Relaxed structures from a DFT study of an O vacancy holding one H in amorphous InGaZnO4

They can include metastable forms and reference structures, such as a clean host or a free molecule. Learned potentials proposed many of the starting structures, and made any amorphous part.

A periodic cell (Ga24HIn24O95Zn24, charge -1), relaxed in HSE06:
168
Lattice="12.9318 0 0 0 12.9318 0 0 0 12.9318" pbc="T T T"
O 10.55 7.845 0.018
O 11.105 1.647 0.121
In 7.721 3.526 0.134
Zn 2.738 9.689 0.212
O 4.47 8.725 0.257
Zn 11.156 6.076 0.385
O 0.148 6.318 0.357
In 6.355 7.149 0.39
O 7.884 1.421 0.489
O 1.811 11.709 0.456
O 2.423 1.48 0.571
O 7.797 5.583 0.643
O 4.964 0.939 0.835
Ga 3.293 5.464 0.776
Ga 1.501 3.047 0.865
O 1.091 9.188 0.996
Ga 0.224 10.839 1.049
In 5.631 10.207 1.165
O 4.957 5.819 1.36
In 11.073 3.276 1.531
Ga 0.631 7.558 1.614
Ga 8.67 11.576 1.568
Zn 2.89 12.854 1.672
Zn 10.477 8.615 1.776
O 8.98 3.367 1.947
O 6.833 8.657 1.893
O 6.847 11.82 1.936
O 0.091 2.737 2.016
O 2.374 4.286 1.963
O 10.9 5.342 2.222
O 4.106 11.312 2.338
O 9.553 10.188 2.385
In 8.785 5.48 2.459
O 2.003 6.69 2.452
O 9.629 12.876 2.469
In 8.439 1.538 2.757
O 12.229 8.09 2.808
O 12.59 11.075 2.761
In 5.362 0.143 2.973
O 9.421 7.437 3.082
O 6.469 1.87 3.202
Zn 5.332 5.483 3.182
O 3.211 0.867 3.349
Ga 1.532 5.029 3.464
In 8.053 8.956 3.546
Zn 10.851 11.665 3.457
O 7.176 5.088 3.74
O 2.381 9.13 3.781
Zn 0.393 9.616 3.826
Ga 0.056 2.409 3.871
O 11.19 2.755 3.862
O 4.738 7.16 3.934
Ga 2.956 7.422 3.88
Zn 3.375 2.707 4.037
In 11.25 6.539 3.967
Ga 3.645 10.483 3.958
O 1.581 3.338 4.322
O 4.674 4.041 4.429
O -0.001 5.427 4.466
O 5.247 9.786 4.451
O 0.333 0.741 4.577
Ga 2.091 0.302 4.842
In 6.575 3.191 4.802
O 8.617 2.195 4.927
O 9.616 5.18 4.857
O 2.459 5.927 4.906
O 8.2 10.348 5.002
O 2.586 11.507 5.039
O 5.428 12.551 5
Ga 10.071 3.338 5.154
O 7.281 7.558 5.237
O 10.693 11.957 5.349
Ga 5.462 8.182 5.358
Ga 7.873 5.77 5.455
Zn 6.464 11.015 5.625
O 0.24 9.582 5.72
O 3.056 1.522 5.876
O 11.187 7.244 5.939
Zn 4.074 5.432 6.056
H 7.23 4.461 6.158
Ga 0.996 5.263 6.16
Zn 12.164 12.828 6.163
Ga 9.399 11.091 6.398
Zn 8.098 1.199 6.604
O 6.361 2.137 6.621
O 4.404 7.323 6.605
Zn 1.587 10.739 6.576
In 4.841 0.7 6.654
O 0.326 3.555 6.712
Ga 12.591 8.187 6.696
O 7.824 12.185 6.821
O 10.356 3.576 6.93
O 6.028 9.423 6.958
O 0.963 12.578 7.007
In 10.43 5.699 7.102
O 0.673 6.713 7.245
In 7.858 8.377 7.239
O 9.586 9.381 7.175
In 2.184 2.694 7.342
O 2.569 4.743 7.255
O 8.456 6.248 7.287
In 5.251 3.913 7.911
O 2.534 9.927 8.001
O 11.699 1.054 8.119
In 4.264 8.796 8.081
O 10.253 11.627 8.107
O 4.095 2.021 8.319
In 11.986 3.212 8.308
O 5.173 12.492 8.348
O 12.373 8.716 8.452
O 8.52 1.144 8.661
Zn 10.723 9.797 8.743
O 11.491 5.293 8.78
Zn 2.672 5.833 8.847
In 7.161 12.322 8.842
Ga 10.2 0.31 8.933
In 0.583 0.161 8.962
O 1.208 2.269 9.132
Zn 12.739 6.699 9.127
O 7.349 7.779 9.154
Zn 7.803 5.89 9.26
O 3.037 7.585 9.375
O 6.678 4.212 9.561
In 1.273 9.434 9.596
Ga 4.441 0.776 9.713
O 3.904 4.484 9.822
O 0.16 11.223 9.784
Zn 7.497 2.365 9.973
O 5.109 9.319 10.006
O 7.676 10.729 9.969
O 1.183 5.37 10.212
O 3.13 12.397 10.208
O 11.249 2.961 10.25
Ga 6.907 9.089 10.354
O 6.286 0.793 10.482
O 9.263 5.866 10.55
O 10.187 9.335 10.594
In 2.213 3.496 10.673
O 10.233 12.758 10.737
O 0.206 7.899 10.832
Zn 4.174 10.869 10.824
Ga 5.367 4.669 10.937
Ga 10.068 4.263 10.954
O 0.169 0.638 11.131
O 3.566 1.792 11.119
In 3.972 7.856 11.23
O 2.648 9.641 11.214
Zn 9.225 10.921 11.151
Zn 11.97 11.907 11.228
O 8.715 3.009 11.306
Zn 9.209 7.636 11.44
O 5.503 6.406 11.469
Ga 12.161 2.212 11.673
Ga 1.034 6.472 11.688
In 2.096 0.237 11.829
Zn 11.73 8.938 11.76
O 7.494 8.436 11.965
O 0.682 3.233 12.141
O 5.806 3.379 12.21
O 5.38 11.304 12.306
Zn 9.504 0.849 12.37
O 2.676 6.686 12.459
In 6.525 0.043 12.592
O 3.226 3.918 12.612
O 10.836 4.375 12.607
O 11.9 10.686 12.682
O 8.563 11.877 12.692
Ga 4.279 2.353 12.783

A periodic cell (Ga24HIn24O95Zn24, charge +1), relaxed in r2SCAN:
168
Lattice="12.9318 0 0 0 12.9318 0 0 0 12.9318" pbc="T T T"
O 10.607 7.806 0.019
O 11.114 1.625 0.114
O 4.65 8.569 0.135
In 7.703 3.462 0.185
Zn 2.772 9.011 0.157
Zn 11.19 6.021 0.343
O 0.197 6.273 0.343
In 6.387 7.128 0.396
O 7.909 1.358 0.531
O 1.697 11.889 0.453
O 2.506 1.617 0.551
Ga 3.304 5.489 0.711
O 7.759 5.525 0.722
O 4.912 0.796 0.808
Ga 1.373 3.007 0.891
O 1.126 9.157 0.991
Ga 0.287 10.846 1.041
In 5.639 10.168 1.162
O 4.953 5.82 1.372
In 11.038 3.23 1.543
Ga 8.733 11.57 1.528
Ga 0.592 7.531 1.619
Zn 2.916 12.833 1.601
O 2.351 4.282 1.805
Zn 10.51 8.579 1.765
O 6.841 8.629 1.91
O 6.903 11.773 1.943
O 8.956 3.339 2.003
O 0.042 2.67 2.058
O 10.939 5.317 2.191
O 9.621 10.171 2.341
O 4.113 11.267 2.302
O 2.053 6.686 2.377
In 8.82 5.433 2.487
O 9.697 12.854 2.46
In 8.446 1.466 2.781
O 12.23 8.069 2.826
O 12.637 11.048 2.764
In 5.376 0.102 2.908
O 6.452 1.875 3.116
O 9.422 7.405 3.112
Zn 5.323 5.487 3.183
O 3.183 0.802 3.293
Ga 1.576 5.021 3.383
In 8.12 9.047 3.491
Zn 10.92 11.67 3.461
Ga 2.959 7.429 3.827
O 2.369 9.123 3.768
Zn 0.38 9.603 3.84
Ga 0.038 2.43 3.936
O 11.167 2.74 3.899
Ga 3.615 10.492 3.926
Zn 3.369 2.614 3.954
O 7.117 5.043 3.957
In 11.267 6.503 3.984
O 4.748 7.182 3.964
O 1.616 3.347 4.25
O 4.633 3.989 4.338
O 0.051 5.425 4.406
O 5.234 9.85 4.461
O 0.318 0.75 4.608
O 9.614 5.152 4.745
Ga 2.073 0.27 4.796
In 6.52 3.095 4.779
O 2.502 5.929 4.854
O 8.565 2.209 4.962
O 8.242 10.451 4.952
O 5.473 12.618 4.96
O 7.341 7.734 5.134
O 2.584 11.488 5.059
Ga 10.049 3.331 5.178
Ga 8.003 6.009 5.274
Ga 5.534 8.242 5.289
O 10.72 11.951 5.348
Zn 6.518 11.096 5.548
O 0.238 9.512 5.726
O 3.065 1.509 5.801
Zn 4.071 5.207 5.889
O 11.19 7.133 6.003
Ga 0.998 5.224 6.1
Zn 12.144 12.868 6.19
Ga 9.408 11.093 6.39
In 4.828 0.673 6.646
O 0.285 3.528 6.635
O 4.676 7.08 6.648
Zn 1.516 10.745 6.564
Zn 8.098 1.21 6.657
O 6.353 2.184 6.655
Ga 12.609 8.109 6.708
O 7.808 12.187 6.826
O 5.999 9.372 6.92
O 10.286 3.605 6.958
O 0.967 12.588 7.022
O 2.615 4.653 7.137
O 8.272 6.167 7.081
O 9.573 9.35 7.171
In 2.139 2.611 7.284
In 10.284 5.705 7.251
O 0.746 6.648 7.263
H 5.326 6.758 7.294
In 7.856 8.335 7.306
In 5.279 3.853 7.955
O 2.465 9.917 7.994
O 11.665 1.052 8.056
In 4.292 9.015 8.102
O 10.262 11.61 8.094
O 4.069 1.967 8.289
In 11.969 3.211 8.283
O 5.132 12.412 8.323
O 12.371 8.673 8.454
O 8.502 1.141 8.676
Zn 2.612 5.834 8.685
Zn 10.738 9.795 8.733
Ga 10.185 0.303 8.918
O 11.442 5.3 8.865
In 7.138 12.299 8.853
In 0.524 0.155 8.971
O 1.141 2.3 9.089
Zn 12.709 6.703 9.147
O 3.299 7.495 9.185
O 7.21 7.708 9.169
In 1.223 9.475 9.633
Ga 4.41 0.705 9.699
O 6.55 4.08 9.677
O 3.864 4.453 9.668
O 0.085 11.221 9.817
Zn 7.336 5.924 9.937
O 7.78 10.677 9.891
Zn 7.458 2.325 10.02
O 5.152 9.402 10.019
O 11.199 2.939 10.214
O 1.21 5.422 10.163
O 3.105 12.337 10.238
Ga 6.946 9.12 10.369
O 6.261 0.717 10.467
In 2.183 3.5 10.59
O 9.151 5.845 10.626
O 10.215 9.301 10.587
O 10.235 12.765 10.724
O 0.211 7.909 10.84
Ga 10.022 4.245 10.935
In 4.151 7.736 11.047
Zn 4.108 10.835 10.98
O 0.129 0.686 11.101
O 3.544 1.792 11.079
Ga 5.104 4.461 11.083
Zn 9.289 10.917 11.127
O 2.682 9.486 11.197
O 8.714 2.944 11.345
Zn 11.957 11.95 11.308
O 5.667 6.225 11.359
Zn 9.285 7.644 11.443
Ga 12.125 2.272 11.663
Ga 1.06 6.485 11.667
In 2.056 0.289 11.812
Zn 11.759 8.958 11.778
O 7.528 8.369 11.938
O 0.702 3.264 12.123
Zn 9.494 0.884 12.316
O 5.831 3.171 12.255
O 3.489 4.105 12.349
O 5.465 11.214 12.289
O 2.723 6.801 12.422
O 10.875 4.319 12.565
In 6.552 12.93 12.582
O 11.909 10.673 12.71
O 8.586 11.847 12.653
Ga 4.24 2.287 12.8

A periodic cell (Ga24HIn24O95Zn24, charge +1), relaxed in HSE06:
168
Lattice="12.9318 0 0 0 12.9318 0 0 0 12.9318" pbc="T T T"
O 10.608 7.807 0.019
O 11.108 1.64 0.099
O 4.659 8.572 0.128
Zn 2.769 8.999 0.129
In 7.691 3.457 0.189
O 0.204 6.319 0.321
Zn 11.212 6.027 0.353
In 6.383 7.128 0.404
O 7.89 1.36 0.535
O 2.503 1.625 0.542
O 1.703 11.911 0.452
Ga 3.303 5.487 0.704
O 4.903 0.802 0.82
O 7.732 5.509 0.751
Ga 1.369 3.01 0.882
O 1.148 9.172 1.01
Ga 0.304 10.856 1.038
In 5.631 10.166 1.172
O 4.941 5.832 1.375
In 11.035 3.234 1.532
Ga 8.709 11.572 1.538
Ga 0.597 7.549 1.619
Zn 2.945 12.846 1.59
O 2.315 4.307 1.788
Zn 10.501 8.577 1.768
O 6.831 8.635 1.914
O 0.03 2.655 2.032
O 8.961 3.334 1.994
O 6.888 11.768 1.954
O 10.933 5.316 2.193
O 9.595 10.166 2.332
O 4.122 11.26 2.323
O 2.035 6.693 2.391
In 8.825 5.423 2.484
O 9.671 12.856 2.461
In 8.444 1.475 2.779
O 12.223 8.065 2.817
O 12.627 11.045 2.751
In 5.377 0.089 2.931
O 6.461 1.845 3.143
O 9.41 7.395 3.111
Zn 5.325 5.486 3.183
O 3.193 0.799 3.304
Ga 1.56 5.025 3.384
Zn 10.909 11.671 3.447
In 8.116 9.037 3.488
Ga 2.952 7.422 3.832
O 2.371 9.116 3.784
Zn 0.383 9.61 3.838
Ga 0.034 2.403 3.902
O 11.171 2.736 3.887
Ga 3.608 10.488 3.939
Zn 3.353 2.615 3.973
O 7.123 5.031 3.964
In 11.27 6.505 3.974
O 4.738 7.176 3.966
O 1.595 3.339 4.22
O 4.641 3.975 4.329
O 0.045 5.431 4.413
O 5.21 9.841 4.497
O 0.326 0.742 4.601
O 9.618 5.153 4.725
Ga 2.079 0.269 4.797
In 6.52 3.093 4.776
O 2.495 5.916 4.846
O 8.227 10.435 4.945
O 8.569 2.217 4.954
O 5.455 12.61 4.977
O 7.334 7.727 5.126
O 2.574 11.488 5.061
Ga 10.052 3.334 5.158
Ga 8.014 6.013 5.258
Ga 5.53 8.228 5.291
O 10.705 11.937 5.337
Zn 6.509 11.086 5.552
O 0.235 9.522 5.723
O 3.047 1.505 5.823
Zn 4.07 5.199 5.88
O 11.188 7.145 5.983
Ga 0.996 5.233 6.106
Zn 12.142 12.833 6.173
Ga 9.396 11.084 6.382
In 4.824 0.688 6.649
Zn 8.088 1.197 6.644
O 6.355 2.173 6.63
O 4.674 7.072 6.631
Zn 1.528 10.735 6.578
O 0.302 3.543 6.665
Ga 12.603 8.123 6.699
O 7.809 12.176 6.83
O 10.303 3.624 6.929
O 5.996 9.338 6.938
O 0.936 12.565 7.036
O 2.613 4.661 7.133
O 8.298 6.175 7.056
In 10.3 5.713 7.219
O 0.74 6.669 7.243
O 9.539 9.354 7.176
In 2.152 2.633 7.302
H 5.309 6.729 7.274
In 7.847 8.316 7.302
In 5.295 3.86 7.958
O 2.473 9.873 8.001
O 11.645 1.074 8.08
In 4.302 8.993 8.117
O 10.273 11.609 8.078
O 4.082 1.972 8.29
In 11.953 3.23 8.276
O 5.144 12.438 8.318
O 12.371 8.692 8.442
O 8.492 1.122 8.679
Zn 2.651 5.81 8.705
Zn 10.717 9.783 8.726
O 11.453 5.32 8.821
Ga 10.174 0.289 8.917
In 7.132 12.299 8.85
In 0.492 0.186 8.959
O 1.156 2.294 9.09
Zn 12.73 6.708 9.122
O 3.402 7.444 9.184
O 7.25 7.709 9.177
In 1.216 9.507 9.633
Ga 4.418 0.715 9.705
O 6.546 4.075 9.685
O 3.862 4.423 9.682
O 0.127 11.258 9.825
O 7.761 10.694 9.905
Zn 7.457 2.32 10.031
Zn 7.34 5.923 9.961
O 5.168 9.393 10.022
O 11.21 2.982 10.217
O 1.227 5.433 10.165
O 3.15 12.341 10.276
Ga 6.96 9.116 10.366
O 6.258 0.715 10.482
In 2.179 3.499 10.598
O 9.158 5.839 10.642
O 10.206 9.312 10.589
O 10.241 12.757 10.722
O 0.223 7.929 10.819
Ga 10.012 4.242 10.964
Zn 4.13 10.821 10.989
O 0.14 0.703 11.099
O 3.535 1.799 11.08
Ga 5.103 4.453 11.086
In 4.176 7.733 11.053
Zn 9.276 10.932 11.128
O 2.695 9.467 11.172
Zn 11.973 11.963 11.306
O 8.705 2.952 11.361
O 5.669 6.213 11.369
Zn 9.285 7.647 11.448
Ga 12.126 2.28 11.653
Ga 1.074 6.514 11.65
In 2.058 0.292 11.803
Zn 11.751 8.959 11.774
O 7.52 8.352 11.936
O 0.701 3.267 12.116
Zn 9.494 0.863 12.342
O 5.822 3.177 12.272
O 5.465 11.22 12.321
O 3.486 4.103 12.354
O 2.733 6.806 12.418
In 6.536 0.003 12.597
O 10.876 4.326 12.581
O 11.944 10.675 12.697
O 8.581 11.862 12.666
Ga 4.233 2.286 12.796

A periodic cell (Ga24HIn24O95Zn24, charge +1), relaxed in r2SCAN:
168
Lattice="12.9318 0 0 0 12.9318 0 0 0 12.9318" pbc="T T T"
In 7.766 3.569 0.085
O 10.53 7.841 0.065
O 11.122 1.631 0.151
O 4.45 8.708 0.272
Zn 2.708 9.668 0.257
O 7.954 1.443 0.407
Zn 11.137 6.076 0.382
O 0.159 6.206 0.45
In 6.342 7.17 0.4
O 1.736 11.655 0.464
O 2.43 1.436 0.641
O 5.025 0.979 0.817
Ga 1.518 3.036 0.831
O 7.751 5.594 0.764
Ga 3.284 5.457 0.852
O 1.047 9.116 0.995
In 5.621 10.221 1.126
Ga 0.159 10.768 1.069
O 4.967 5.805 1.398
In 11.09 3.303 1.496
Ga 8.685 11.515 1.555
Ga 0.635 7.492 1.674
Zn 10.473 8.559 1.837
Zn 2.668 12.739 1.764
O 6.817 8.67 1.899
O 6.856 11.823 1.906
O 0.122 2.815 2.032
O 8.975 3.377 1.958
O 2.505 4.134 2.093
O 10.911 5.348 2.239
O 4.057 11.286 2.288
O 9.564 10.147 2.41
O 9.675 12.824 2.428
In 8.795 5.436 2.534
O 2.051 6.589 2.47
In 8.469 1.484 2.655
O 12.586 11.022 2.8
In 5.313 0.141 2.887
O 12.226 8.041 2.861
O 6.492 1.867 3.05
Zn 5.391 5.557 3.202
O 9.369 7.4 3.189
O 3.132 0.744 3.36
Zn 3.139 2.628 3.458
Ga 1.549 4.975 3.522
In 8.03 9.017 3.548
Zn 10.873 11.662 3.498
O 11.172 2.753 3.849
O 2.364 9.061 3.762
Ga 0.031 2.379 3.878
Ga 2.982 7.371 3.939
Zn 0.37 9.564 3.867
Ga 3.599 10.453 3.908
In 11.249 6.504 4.029
O 4.785 7.177 3.991
O 4.615 3.783 4.112
O 7.088 5.008 4.056
O 1.565 3.285 4.386
O 5.263 9.887 4.403
O 0.06 5.484 4.526
O 0.289 0.712 4.582
In 6.584 3.017 4.722
O 9.578 5.136 4.822
O 8.597 2.172 4.942
H 4.171 4.158 4.892
Ga 2.031 0.256 4.986
O 2.577 5.827 4.958
O 8.198 10.413 5.013
O 2.569 11.447 5.04
O 5.529 12.72 4.955
Ga 10.071 3.3 5.165
O 7.259 7.683 5.26
Ga 7.96 5.973 5.403
Ga 5.429 8.329 5.376
O 10.693 11.974 5.379
Zn 6.475 11.132 5.578
O 0.213 9.478 5.759
O 3.058 1.488 5.907
O 11.113 7.13 6.045
Ga 0.985 5.251 6.221
Zn 12.135 12.874 6.22
Zn 4.02 5.762 6.427
Ga 9.386 11.114 6.412
O 4.134 7.647 6.529
Zn 1.539 10.679 6.56
In 4.86 0.747 6.651
Zn 8.134 1.246 6.663
O 6.373 2.313 6.657
O 0.302 3.555 6.734
Ga 12.521 8.118 6.764
O 7.79 12.24 6.822
O 1.009 12.579 6.945
O 10.345 3.531 6.951
O 5.998 9.511 6.953
O 8.291 6.085 7.227
O 9.605 9.364 7.16
In 2.171 2.679 7.317
In 10.341 5.623 7.254
In 7.822 8.466 7.275
O 2.55 4.761 7.352
O 0.611 6.648 7.352
In 5.246 3.951 7.879
O 11.747 0.97 8.089
In 4.212 8.98 8.126
O 2.465 10.062 8.086
O 10.165 11.615 8.146
O 4.141 2.113 8.318
In 12.008 3.116 8.341
O 5.149 12.528 8.35
O 12.302 8.636 8.521
O 8.545 1.177 8.664
Zn 10.716 9.813 8.765
Zn 2.543 5.889 8.935
In 7.161 12.335 8.857
In 0.716 0.062 8.97
Ga 10.224 0.314 8.953
O 11.366 5.193 8.979
O 1.216 2.238 9.124
O 7.251 7.777 9.127
Zn 12.621 6.657 9.235
Zn 7.695 5.916 9.365
O 2.968 7.652 9.382
O 6.615 4.238 9.507
In 1.224 9.372 9.637
Ga 4.437 0.817 9.707
O 0.068 11.153 9.733
O 3.875 4.535 9.811
O 7.684 10.705 9.941
Zn 7.513 2.384 9.959
O 5.072 9.372 10.04
O 3.033 12.451 10.14
O 11.208 2.842 10.245
O 1.119 5.344 10.259
Ga 6.871 9.102 10.368
O 6.296 0.822 10.46
O 9.219 5.951 10.545
O 10.177 9.313 10.607
In 2.204 3.478 10.656
Ga 10.135 4.339 10.835
Zn 4.088 10.921 10.829
O 10.24 12.741 10.751
Ga 5.34 4.694 10.928
O 0.162 7.844 10.909
O 0.175 0.576 11.121
O 3.582 1.803 11.138
Zn 9.228 10.9 11.138
O 8.687 3.185 11.203
In 3.938 7.87 11.247
Zn 11.973 11.858 11.223
O 2.607 9.67 11.255
O 5.513 6.433 11.453
Zn 9.201 7.675 11.466
Ga 12.153 2.138 11.659
Ga 1.008 6.424 11.765
Zn 11.708 8.924 11.797
In 2.1 0.236 11.874
O 7.476 8.466 11.976
O 0.67 3.175 12.12
O 5.798 3.428 12.207
O 5.338 11.341 12.268
Zn 9.564 0.754 12.403
O 2.676 6.653 12.491
In 6.552 0.051 12.563
O 10.819 4.401 12.55
O 3.159 3.901 12.67
O 11.832 10.67 12.702
O 8.56 11.838 12.682
Ga 4.309 2.374 12.794

A periodic cell (Ga24HIn24O95Zn24, charge +1), relaxed in HSE06:
168
Lattice="12.9318 0 0 0 12.9318 0 0 0 12.9318" pbc="T T T"
O 11.095 1.648 0.137
O 10.542 7.825 0.05
In 7.695 3.528 0.157
Zn 2.728 9.63 0.239
O 4.485 8.694 0.263
Zn 11.173 6.07 0.415
O 0.174 6.257 0.422
In 6.343 7.156 0.403
O 1.763 11.675 0.433
O 7.908 1.419 0.465
O 2.408 1.458 0.589
O 4.964 0.943 0.822
Ga 1.487 3.048 0.812
Ga 3.291 5.45 0.827
O 7.715 5.552 0.806
O 1.088 9.14 1.037
Ga 0.204 10.791 1.063
In 5.63 10.195 1.168
O 4.956 5.808 1.401
In 11.065 3.284 1.521
Ga 8.674 11.525 1.564
Ga 0.651 7.51 1.673
Zn 2.799 12.766 1.669
Zn 10.471 8.562 1.818
O 6.824 8.649 1.913
O 6.855 11.802 1.945
O 0.099 2.801 2.015
O 8.961 3.361 1.992
O 2.472 4.153 2.064
O 10.912 5.337 2.261
O 4.077 11.276 2.312
O 9.554 10.146 2.394
O 9.66 12.832 2.433
In 8.808 5.431 2.539
O 2.037 6.597 2.49
In 8.464 1.478 2.698
O 12.227 8.044 2.844
O 12.59 11.03 2.78
In 5.339 0.112 2.927
O 6.489 1.841 3.083
Zn 5.394 5.566 3.202
O 9.372 7.396 3.174
O 3.169 0.771 3.32
Zn 3.142 2.659 3.388
Ga 1.544 4.982 3.525
In 8.048 9.007 3.546
Zn 10.871 11.653 3.469
O 2.372 9.058 3.792
Ga 0.03 2.376 3.86
O 11.17 2.743 3.856
Ga 2.98 7.366 3.947
Zn 0.38 9.581 3.858
Ga 3.591 10.455 3.93
In 11.266 6.518 4.015
O 4.78 7.173 4.002
O 4.615 3.785 4.095
O 7.087 4.998 4.066
O 1.568 3.275 4.348
O 5.244 9.881 4.429
O 0.059 5.479 4.527
O 0.313 0.712 4.553
In 6.571 3.024 4.726
O 9.578 5.152 4.811
Ga 2.07 0.288 4.886
O 8.587 2.184 4.945
H 4.149 4.148 4.86
O 2.581 5.814 4.953
O 8.193 10.399 5.005
O 2.56 11.478 5.032
O 5.512 12.699 4.983
Ga 10.062 3.311 5.156
O 7.26 7.679 5.258
Ga 7.957 5.974 5.397
Ga 5.431 8.322 5.381
O 10.672 11.967 5.35
Zn 6.474 11.113 5.594
O 0.213 9.53 5.746
O 3.028 1.463 5.93
O 11.143 7.17 6.008
Ga 0.989 5.261 6.226
Zn 12.142 12.83 6.154
Zn 4.022 5.752 6.426
Ga 9.386 11.106 6.404
O 4.165 7.631 6.543
O 6.354 2.293 6.635
Zn 1.542 10.723 6.578
In 4.834 0.749 6.654
Zn 8.101 1.231 6.661
O 0.307 3.568 6.736
Ga 12.553 8.154 6.74
O 7.804 12.221 6.836
O 10.332 3.568 6.93
O 6.003 9.492 6.969
O 0.93 12.573 6.99
In 10.357 5.663 7.193
O 8.307 6.091 7.21
O 9.576 9.37 7.168
In 2.153 2.676 7.32
O 2.552 4.749 7.349
O 0.672 6.708 7.3
In 7.813 8.454 7.273
In 5.235 3.927 7.894
O 11.674 1.046 8.125
In 4.213 8.958 8.134
O 2.474 10.031 8.074
O 10.213 11.62 8.12
O 4.134 2.099 8.318
In 11.97 3.187 8.329
O 5.163 12.545 8.337
O 12.334 8.683 8.494
O 8.503 1.153 8.68
O 11.453 5.269 8.839
Zn 10.707 9.799 8.756
Zn 2.58 5.872 8.939
In 7.142 12.316 8.857
In 0.557 0.134 8.953
Ga 10.184 0.303 8.95
O 1.196 2.251 9.119
O 7.309 7.763 9.133
Zn 12.678 6.704 9.185
Zn 7.715 5.888 9.341
O 3.031 7.625 9.381
O 6.613 4.212 9.521
In 1.241 9.43 9.643
Ga 4.437 0.805 9.718
O 3.88 4.509 9.818
O 0.117 11.208 9.788
O 7.679 10.701 9.941
Zn 7.485 2.359 9.992
O 5.105 9.341 10.037
O 3.145 12.412 10.229
O 11.198 2.942 10.26
O 1.145 5.367 10.259
Ga 6.897 9.079 10.367
O 6.273 0.797 10.493
O 9.24 5.896 10.532
O 10.175 9.317 10.606
In 2.184 3.487 10.651
O 10.223 12.742 10.75
Ga 10.051 4.289 10.949
Ga 5.334 4.665 10.939
O 0.192 7.883 10.883
Zn 4.154 10.88 10.883
O 0.148 0.623 11.123
O 3.541 1.82 11.111
Zn 9.214 10.906 11.144
In 3.969 7.848 11.239
O 2.641 9.634 11.246
Zn 11.961 11.887 11.25
O 8.639 3.118 11.292
Zn 9.221 7.648 11.45
O 5.513 6.397 11.473
Ga 12.128 2.184 11.66
Ga 1.03 6.465 11.742
In 2.071 0.231 11.828
Zn 11.71 8.93 11.79
O 7.49 8.415 11.966
O 0.645 3.216 12.112
O 5.764 3.398 12.229
O 5.401 11.293 12.32
Zn 9.531 0.765 12.419
O 2.685 6.67 12.495
In 6.527 0.042 12.593
O 10.781 4.394 12.622
O 3.146 3.906 12.656
O 11.874 10.668 12.704
O 8.555 11.848 12.696
Ga 4.255 2.346 12.778
